Relaxed structures: amorphous Ge22Si8Te63Se7

A learned potential made each cell by melting and quenching, and DFT then relaxed it at 0 K.

A cell of the glass, with its volume free (22 Ge, 7 Se, 8 Si and 63 Te atoms), relaxed in r2SCAN+rVV10:
100
Lattice="15.1542 0 0 0 15.1542 0 0 0 15.1542" pbc="T T T"
Te 10.695 3.477 0.095
Te 8.589 8.88 0.059
Te 12.736 10.822 0.068
Te 10.66 14.671 0.189
Te 11.566 7.403 0.28
Te 13.969 6.018 0.36
Te 6.186 0.378 0.535
Si 3.683 3.476 0.744
Te 1.06 9.17 0.702
Te 2.724 1.142 0.961
Ge 7.675 2.585 1.406
Te 3.906 11.966 1.351
Ge 11.743 1.512 1.484
Te 7.967 13.484 1.512
Ge 14.226 1.271 1.791
Te 1.985 5.086 1.763
Ge 10.858 5.439 1.814
Te 9.64 10.83 1.916
Te 14.571 13.882 2.233
Te 5.541 4.051 2.275
Ge 6.058 12.249 2.831
Te 8.597 5.993 2.997
Ge 1.736 9.111 3.222
Te 7.427 10.09 3.477
Se 10.713 1.105 3.6
Te 12.649 4.714 3.599
Te 4.218 8.375 3.596
Te 4.36 0.717 3.99
Te 0.128 2.369 3.974
Te 0.048 7.436 4.227
Te 12.341 11.274 4.196
Te 1.686 11.43 4.447
Si 10.978 3.142 4.596
Si 8.958 4.297 4.856
Te 1.742 0.444 5.087
Te 5.236 13.411 5.074
Te 7.353 2.421 5.212
Ge 4.784 3.38 5.32
Te 11.151 9.161 5.454
Ge 14.508 11.478 5.669
Ge 3.734 7.65 6.034
Te 5.781 6.029 6.244
Te 1.42 6.502 6.467
Te 9.13 12.648 6.48
Se 11.674 2.635 6.699
Se 9.277 5.615 6.724
Te 14.729 13.858 6.748
Ge 6.328 11.155 6.932
Si 9.835 10.329 7.28
Te 7.751 8.98 7.627
Si 11.055 4.593 7.728
Te 3.784 9.792 7.682
Te 14.552 9.85 7.704
Se 12.528 6.353 7.846
Te 4.186 2.784 8.092
Te 6.821 0.799 8.309
Si 5.235 5.012 8.549
Te 12.6 13.545 8.523
Te 2.795 14.285 8.468
Ge 8.266 13.756 8.728
Te 14.579 1.76 8.989
Si 12.915 11.102 9.145
Te 0.273 4.319 9.403
Se 10.807 10.209 9.359
Se 3.463 6.164 9.481
Te 6.351 12.118 9.559
Ge 5.09 14.515 9.623
Si 13.111 5.333 9.815
Te 7.251 5.133 9.948
Ge 4.165 8.424 9.938
Te 11.137 3.78 10.118
Te 2.603 11.971 10.159
Te 9.969 14.044 10.751
Te 6.464 8.76 11.279
Ge 0.297 13.03 11.26
Se 13.243 6.886 11.476
Te 13.816 10.738 11.486
Te 0.028 1.173 11.625
Te 2.49 9.335 11.785
Ge 5.857 6.069 12.124
Te 4.55 15.118 12.076
Te 8.278 2.143 12.321
Te 8.312 13.007 12.693
Te 13.261 2.912 12.815
Te 1.694 5.703 12.777
Te 9.802 9.293 12.761
Ge 11.507 11.584 12.934
Ge 14.287 5.375 13.041
Ge 6.949 0.102 13.104
Ge 4.73 9.376 13.244
Te 12.652 14.604 13.435
Te 4.577 3.561 13.507
Te 8.151 5.908 13.565
Te 1.256 12.769 13.763
Te 5.13 11.835 14.065
Ge 7.148 3.551 14.259
Te 0.432 2.018 14.831
Ge 14.133 13.028 14.949
Te 4.825 7.466 15.033
Ge 2.26 6.91 15.096

A cell of the glass, with its volume free (22 Ge, 7 Se, 8 Si and 63 Te atoms), relaxed in r2SCAN+rVV10:
100
Lattice="15.0894 0 0 0 15.0894 0 0 0 15.0894" pbc="T T T"
Te 8.145 13.408 0.035
Ge 8.359 7.271 0.3
Te 10.643 1.661 0.547
Te 5.128 10.516 0.549
Te 6.697 3.182 0.586
Te 10.294 5.481 0.564
Te 13.116 9.291 0.754
Te 4.185 14.656 0.877
Ge 1.952 0.92 1.043
Ge 8.023 10.892 1.099
Te 2.331 3.5 1.264
Te 13.618 13.794 1.777
Ge 8.457 1.877 1.974
Te 4.11 6.417 2.017
Ge 5.443 8.545 2.272
Ge 12.019 0.663 2.493
Se 7.774 7.889 2.514
Te 7.72 14.521 2.621
Si 14.621 8.933 2.789
Te 13.811 2.57 2.935
Se 1.53 9.918 2.851
Te 10.253 11.39 2.882
Te 15.022 6.49 3.051
Te 0.623 0.021 3.245
Te 10.669 5.237 3.282
Ge 10.697 8.679 3.449
Ge 2.278 7.647 3.797
Te 8.372 3.716 3.885
Te 3.076 13.561 3.874
Te 5.181 2.72 4.072
Te 6.357 11.771 4.264
Te 10.688 0.04 4.61
Te 13.062 10.004 4.569
Te 4.958 9.437 4.688
Ge 8.821 11.091 5.054
Te 2.193 4.855 5.313
Te 3.064 0.766 5.469
Te 14.139 2.621 5.702
Te 9.267 8.651 5.745
Te 14.424 13.549 5.816
Si 4.556 4.162 5.996
Ge 12.709 0.432 6.211
Te 6.212 6.019 6.464
Te 6.543 14.824 6.456
Se 1.206 8.58 6.572
Te 2.83 11.933 6.849
Ge 14.046 9.4 6.968
Te 13.334 5.646 7.076
Ge 0.822 6.257 7.137
Te 9.8 12.477 7.083
Ge 1.629 14.232 7.094
Te 4.019 2.785 8.058
Se 8.075 2.849 8.132
Ge 7.484 13.018 8.128
Si 6.208 1.512 8.188
Te 6.387 10.636 8.19
Te 13.818 11.673 8.288
Te 11.562 0.312 8.538
Si 7.212 4.954 8.545
Te 12.89 7.862 8.677
Te 0.397 2.187 8.895
Te 9.345 6.318 8.946
Ge 12.698 2.582 9.346
Te 1.782 6.302 9.531
Te 2.364 11.618 9.609
Te 1.47 14.555 9.71
Se 5.653 0.478 10.15
Ge 10.657 4.257 10.344
Ge 4.943 11.078 10.294
Si 7.344 14.035 10.347
Te 5.7 5.116 10.53
Ge 0.776 4.183 10.624
Te 10.459 11.011 10.643
Ge 13.034 11.138 10.812
Se 12.143 6.009 11.341
Te 8.762 7.944 11.312
Te 9.413 15.016 11.321
Te 4.741 8.762 11.476
Te 14.535 9.227 11.842
Te 13.644 13.464 11.811
Te 12.726 2.068 12.01
Ge 13.767 4.436 11.998
Te 6.416 12.417 12.048
Si 7.55 5.866 12.116
Te 2.672 3.753 12.33
Te 9.173 4.026 12.628
Ge 9.691 12.663 12.618
Te 2.713 12.049 12.985
Te 6.607 1.994 13.223
Te 4.237 0.458 13.381
Ge 3.59 9.654 13.636
Te 11.951 13.104 13.943
Te 9.186 9.415 14.131
Te 0.136 1.019 14.21
Si 1.02 3.4 14.218
Se 14.461 4.984 14.219
Te 6.169 6.409 14.162
Si 15.017 9.72 14.237
Te 1.752 7.955 14.378
Te 0.806 11.973 14.919

A cell of the glass, with its volume free (22 Ge, 7 Se, 8 Si and 63 Te atoms), relaxed in r2SCAN+rVV10:
100
Lattice="15.0523 0 0 0 15.0523 0 0 0 15.0523" pbc="T T T"
Te 13.857 1.62 0.206
Se 7.554 3.477 0.424
Te 12.693 9.006 0.623
Se 1.106 5.279 0.834
Te 6.472 14.348 0.784
Te 9.193 14.2 0.894
Si 12.847 11.467 0.971
Ge 3.145 6.483 1.243
Te 2.759 9.052 1.571
Te 7.036 7.524 1.92
Te 8.662 9.775 1.912
Te 0.076 11.945 1.958
Te 12.367 5.292 2.104
Ge 3.693 2.882 2.267
Te 3.374 13.321 2.336
Si 7.688 2.697 2.556
Ge 14.835 5.659 2.808
Te 11.339 12.409 2.813
Ge 9.208 0.841 2.852
Te 5.678 11.908 2.959
Te 4.413 5.232 3.141
Te 1.484 1.9 3.239
Te 11.651 1.615 3.308
Te 0.084 8.172 3.434
Ge 4.261 9.79 3.636
Te 5.623 1.774 3.707
Te 8.744 4.478 4.049
Se 10.929 8.584 4.114
Ge 13.602 12.204 4.111
Ge 11.677 4.352 4.55
Te 5.948 7.975 4.457
Te 0.442 3.98 4.759
Ge 13.131 8.198 5.072
Te 8.165 0.016 5.177
Te 2.612 10.811 5.433
Te 14.34 14.325 5.487
Si 12.182 0.575 5.584
Te 8.26 10.892 5.766
Si 9.891 8.938 6.097
Ge 8.728 2.709 6.168
Te 13.665 10.573 6.168
Te 10.475 13.894 6.229
Te 13.181 6.016 6.411
Te 3.712 0.36 6.595
Te 2.43 6.807 6.645
Te 8.626 6.87 6.833
Te 12.8 2.345 7.226
Te 6.512 3.611 7.247
Si 2.962 9.194 7.329
Te 4.946 12.984 7.36
Te 5.346 8.533 7.852
Ge 10.399 3.437 7.982
Ge 5.467 1.45 8.216
Te 11.236 9.461 8.198
Te 7.207 10.596 8.286
Te 2.28 3.059 8.448
Te 7.081 14.471 8.604
Ge 2.126 5.625 8.975
Ge 9.694 7.562 9.104
Te 1.297 9.635 9.155
Te 1.283 14.234 9.324
Te 9.728 1.277 9.468
Te 14.656 6.028 9.618
Te 12.487 12.832 9.608
Te 4.163 2.226 10.349
Te 11.064 5.655 10.297
Ge 1.843 11.888 10.326
Se 3.849 6.452 10.445
Ge 14.165 14.463 10.745
Te 13.908 2.026 10.765
Se 8.21 8.218 10.862
Te 4.423 12.146 11.087
Te 9.015 12.305 11.548
Ge 8.765 2.361 11.628
Te 7.255 4.467 11.618
Si 11.391 11.784 11.639
Te 12.074 9.36 11.689
Ge 9.064 6.265 11.931
Si 0.043 5.665 12.066
Te 6.764 0.738 12.156
Se 1.685 4.096 12.435
Si 2.823 6.093 12.461
Te 4.528 9.664 12.538
Te 0.569 11.189 12.484
Se 1.101 7.544 12.882
Ge 14.62 13.507 12.947
Ge 12.867 2.609 13.056
Te 3.72 13.943 13.086
Te 12.988 5.225 13.334
Te 10.445 1.883 13.582
Ge 10.714 9.073 13.931
Te 12.203 13.025 13.934
Te 4.675 6.383 14.117
Te 0.956 0.242 14.208
Te 8.741 10.812 14.232
Te 9.59 6.729 14.416
Ge 6.287 1.595 14.611
Te 3.791 2.289 14.759
Te 5.467 10.854 14.868
Ge 3.012 11.986 14.99

A cell of the glass, with its volume free (22 Ge, 7 Se, 8 Si and 63 Te atoms), relaxed in r2SCAN+rVV10:
100
Lattice="15.1642 0 0 0 15.1642 0 0 0 15.1642" pbc="T T T"
Si 0.143 2.738 0.253
Te 5.263 12.548 0.691
Se 13.843 4.43 0.784
Te 10.474 9.695 0.768
Ge 14.285 14.093 1.08
Te 3.892 5.108 1.201
Se 14.402 9.556 1.156
Te 5.79 1.499 1.344
Te 9.586 6.345 1.32
Si 12.6 10.982 1.297
Te 7.938 4.084 1.632
Te 2.827 12.948 2.036
Te 9.027 13.897 2.091
Te 11.515 1.52 2.19
Ge 6.407 14.279 2.253
Te 6.08 8.867 2.455
Te 0.585 1.881 2.599
Si 13.506 3.108 2.636
Te 9.299 10.878 3.036
Ge 4.987 6.546 3.114
Te 2.728 9.435 3.091
Ge 0.165 9.858 3.343
Te 4.042 2.1 3.414
Te 12.14 11.839 3.63
Te 12.44 7.013 3.726
Te 14.998 12.441 3.663
Ge 9.289 6.008 4.279
Te 6.68 5.21 4.595
Si 9.152 14.67 4.586
Ge 5.831 14.039 4.711
Te 8.138 1.818 4.769
Te 13.184 4.457 4.787
Te 3.007 7.217 4.752
Te 3.783 12.456 5.032
Te 9.312 8.64 5.111
Te 6.611 9.246 5.157
Ge 5.651 1.247 5.259
Te 14.222 8.457 5.256
Te 11.49 15.109 5.352
Te 7.886 12.972 5.92
Te 2.733 3.783 6.127
Te 1.965 14.373 6.132
Te 14.308 1.727 6.417
Te 9.878 4.605 6.745
Ge 13.205 13.17 6.825
Ge 4.477 2.137 7.239
Te 11.32 11.26 7.239
Te 5.28 7.139 7.615
Ge 0.643 3.432 7.739
Te 10.188 1.283 8
Te 14.482 5.659 8.185
Te 3.309 0.052 8.335
Ge 8.108 4.506 8.645
Te 2.27 10.476 8.609
Te 14.692 10.747 8.605
Te 2.949 6.252 8.74
Ge 12.894 1.704 8.784
Te 6.097 2.835 9.103
Se 13.077 14.321 9.072
Ge 11.913 4.486 9.215
Te 7.36 6.906 9.425
Si 10.673 11.865 9.554
Ge 10.654 14.313 9.619
Se 8.78 10.616 9.842
Te 11.203 7.034 9.907
Te 1.108 2.636 10.127
Te 7.307 14.238 10.208
Te 9.513 3.006 10.33
Te 2.428 8.394 10.406
Ge 0.221 5.202 10.797
Si 14.565 11.548 11.042
Te 5.236 10.768 11.07
Te 0.845 13.7 11.129
Si 7.48 11.912 11.222
Te 12.099 11.267 11.563
Te 13.048 4.082 11.859
Te 11.061 0.132 12.006
Te 4.987 6.4 12.24
Ge 14.599 7.71 12.238
Ge 11.467 6.145 12.308
Ge 8.548 14.804 12.453
Te 8.933 5.261 12.769
Ge 5.766 8.865 12.798
Te 0.452 10.149 12.816
Te 7.138 1.579 13.435
Se 8.021 8.944 13.455
Te 8.408 12.417 13.539
Si 1.125 14.607 13.467
Te 3.09 0.936 13.684
Te 1.867 3.591 13.736
Te 14.217 0.842 13.997
Te 12.493 7.696 14.085
Te 0.881 6.593 14.333
Ge 3.49 6.8 14.386
Ge 8.861 3.242 14.519
Te 11.187 2.142 14.674
Ge 7.535 6.807 14.73
Te 4.159 9.264 14.846
Se 12.613 12.719 15.024
Se 1.126 12.882 15.016

A cell of the glass, with its volume free (22 Ge, 7 Se, 8 Si and 63 Te atoms), relaxed in r2SCAN+rVV10:
100
Lattice="15.0923 0 0 0 15.0923 0 0 0 15.0923" pbc="T T T"
Ge 4.807 4.659 0.043
Te 0.994 0.347 0.05
Ge 6.93 3.334 0.053
Te 6.101 9.292 0.142
Te 12.737 7.605 0.627
Ge 1.396 11.641 0.681
Te 2.586 3.476 0.887
Te 9.4 12.275 0.907
Te 5.231 1.416 0.96
Te 13.83 3.36 0.998
Te 2.136 9.183 1.019
Ge 14.586 5.847 1.177
Te 11.762 10.867 1.29
Te 7.324 14.72 1.546
Te 4.866 6.319 2.051
Se 12.578 14.65 2.151
Ge 14.969 14.661 2.245
Te 8.824 7.336 2.259
Ge 6.259 11.08 2.372
Se 9.435 2.6 2.907
Ge 11.402 7.606 2.876
Si 2.948 4.939 2.972
Te 0.749 12.354 3.065
Te 0.79 6.217 3.423
Te 3.849 14.483 3.525
Te 3.901 10.222 3.612
Te 8.042 9.594 3.742
Te 11.924 9.96 3.885
Si 6.36 14.541 3.869
Te 0.601 1.249 4.11
Te 12.096 5.471 4.224
Si 12.297 14.792 4.405
Si 9.899 4.258 4.451
Se 10.062 14.328 4.717
Si 9.128 1.319 4.774
Te 8.016 5.867 4.929
Te 3.489 3.514 5.035
Te 4.906 7.353 5.076
Te 7.109 12.431 5.117
Te 13.165 1.948 5.198
Se 6.904 1.161 5.3
Te 13.519 12.918 5.641
Ge 4.659 11.616 5.692
Te 3.229 13.728 6.116
Te 1.272 9.126 6.308
Te 10.267 2.775 6.495
Si 4.717 5.243 6.462
Te 0.064 4.837 7.007
Te 12.805 8.422 6.96
Ge 3.628 8.339 7.102
Te 6.983 4.389 7.214
Te 10.681 6.717 7.503
Ge 15.088 7.364 7.737
Te 5.217 10.269 7.865
Te 10.483 10.962 7.913
Ge 12.365 12.878 7.993
Ge 5.755 14.591 8.12
Se 4.409 1.654 8.297
Te 3.536 6.176 8.53
Te 11.222 0.021 8.569
Te 0.618 0.551 8.741
Te 13.246 4.144 8.852
Se 7.577 0.713 9.517
Te 8.457 11.963 9.497
Te 14.108 11.913 9.609
Si 2.997 0.554 9.683
Ge 12.326 9.821 9.937
Te 3.903 13.341 9.908
Si 9.223 14.346 9.939
Te 9.825 7.528 10.008
Te 2.087 9.821 10.145
Ge 14.856 2.553 10.171
Te 10.198 3.273 10.379
Te 6.472 4.085 10.389
Te 0.219 7.777 10.378
Te 6.167 8.552 10.832
Te 1.849 3.909 10.947
Ge 10.366 5.529 11.641
Ge 6.524 6.237 11.875
Te 2.924 1.631 12.01
Te 13.611 1.346 12.103
Ge 3.728 8.9 12.102
Te 11.535 11.256 12.085
Ge 9.285 1.935 12.447
Te 9.844 14.496 12.394
Te 12.831 5.69 12.5
Te 6.617 2.293 12.615
Se 6.66 12.11 12.791
Te 4.15 6.053 12.997
Ge 1.172 13.737 13.043
Te 9.851 9.268 13.091
Te 8.538 5.917 13.547
Ge 4.707 10.831 13.531
Ge 12.833 3.317 13.644
Te 0.98 8.718 13.597
Te 14.607 11.745 14.004
Te 1.109 5.966 14.178
Ge 8.077 10.785 14.235
Te 10.517 2.695 14.622
Te 3.464 12.939 14.65

A cell of the glass, with its volume free (22 Ge, 7 Se, 8 Si and 63 Te atoms), relaxed in r2SCAN+rVV10:
100
Lattice="15.1347 0 0 0 15.1347 0 0 0 15.1347" pbc="T T T"
Te 11.163 0.436 0.015
Si 13.902 10.977 0.142
Te 1.17 11.804 0.105
Te 5.195 3.624 0.164
Te 3.993 8.825 0.536
Ge 8.59 8.814 0.503
Te 7.021 6.701 0.771
Te 14.994 0.586 1.015
Te 12.784 4.679 1.027
Te 3.809 14.368 0.978
Te 7.3 11.066 1.28
Te 1.353 5.613 1.546
Te 8.523 4.529 1.558
Te 7.814 0.275 1.679
Ge 10.009 11.922 1.659
Si 0.191 13.327 1.873
Te 10.585 9.244 2.118
Ge 2.753 7.579 2.449
Te 13.211 11.989 2.371
Ge 5.385 0.629 2.576
Te 4.806 3.166 2.861
Te 11.999 3.178 3.193
Si 3.459 13.396 3.271
Ge 14.067 1.587 3.351
Te 4.528 11.101 3.482
Te 1.383 2.388 3.622
Te 1.018 9.047 3.8
Se 1.245 13.278 3.904
Te 4.8 6.988 3.976
Te 10.311 14.951 4.105
Te 9.576 12.301 4.297
Te 10.089 6.121 4.383
Se 4.63 14.793 4.64
Te 8.064 2.162 5.078
Te 14.502 6.383 5.072
Te 13.276 15.106 5.216
Te 12.182 9.863 5.507
Te 7.891 9.282 5.599
Ge 10.205 8.161 5.913
Si 2.327 8.983 5.978
Te 4.039 10.835 6.157
Te 1.754 2.696 6.326
Te 3.363 6.697 6.293
Te 6.952 4.274 6.548
Te 13.157 4.349 6.563
Ge 10.294 4.656 6.706
Ge 0.273 0.546 6.778
Ge 13.808 8.24 6.77
Te 9.554 0.831 7.066
Se 1.309 13.497 7.198
Te 12.908 12.46 7.651
Te 0.717 9.445 7.862
Se 6.839 12.294 7.895
Te 10.139 12.683 7.872
Te 5.151 0.517 7.975
Ge 7.62 10.056 8.068
Te 10.248 6.955 8.286
Ge 6.251 2.774 8.561
Ge 12.848 7.294 8.867
Te 14.29 1.375 9.03
Te 14.03 5.014 9.132
Se 6.296 8.373 9.078
Te 9.892 10.318 9.344
Ge 2.001 13.85 9.4
Te 8.512 1.859 9.645
Ge 13.301 14.169 9.578
Se 2.428 2.932 9.719
Se 3.562 12.071 9.687
Ge 3.353 0.747 9.825
Ge 10.347 3.955 9.867
Te 4.679 4.103 10.196
Te 7.423 12.988 10.438
Te 12.965 8.934 10.956
Te 11.142 14.162 10.992
Te 0.083 13.021 11.063
Ge 6.032 9.367 11.308
Ge 4.989 13.042 11.341
Te 8.767 5.493 11.507
Te 11.958 2.817 11.688
Te 4.256 0.261 12.201
Te 1.667 9.213 12.234
Te 5.12 6.991 12.254
Si 14.625 8.064 12.727
Te 14.889 5.544 12.79
Te 7.736 2.273 13.047
Te 8.468 9.524 12.968
Te 14.988 14.993 13.179
Te 10.609 6.46 13.292
Te 8.283 13.606 13.302
Ge 12.454 14.27 13.275
Te 4.686 11.512 13.438
Te 12.314 11.658 13.461
Ge 10.286 2.359 13.605
Si 3.125 7.636 13.607
Te 2.829 3.368 13.839
Si 7.157 11.472 13.942
Si 1.873 5.689 14.222
Ge 6.573 0.273 14.421
Ge 10.484 4.439 14.934
Te 13.703 8.443 15.07
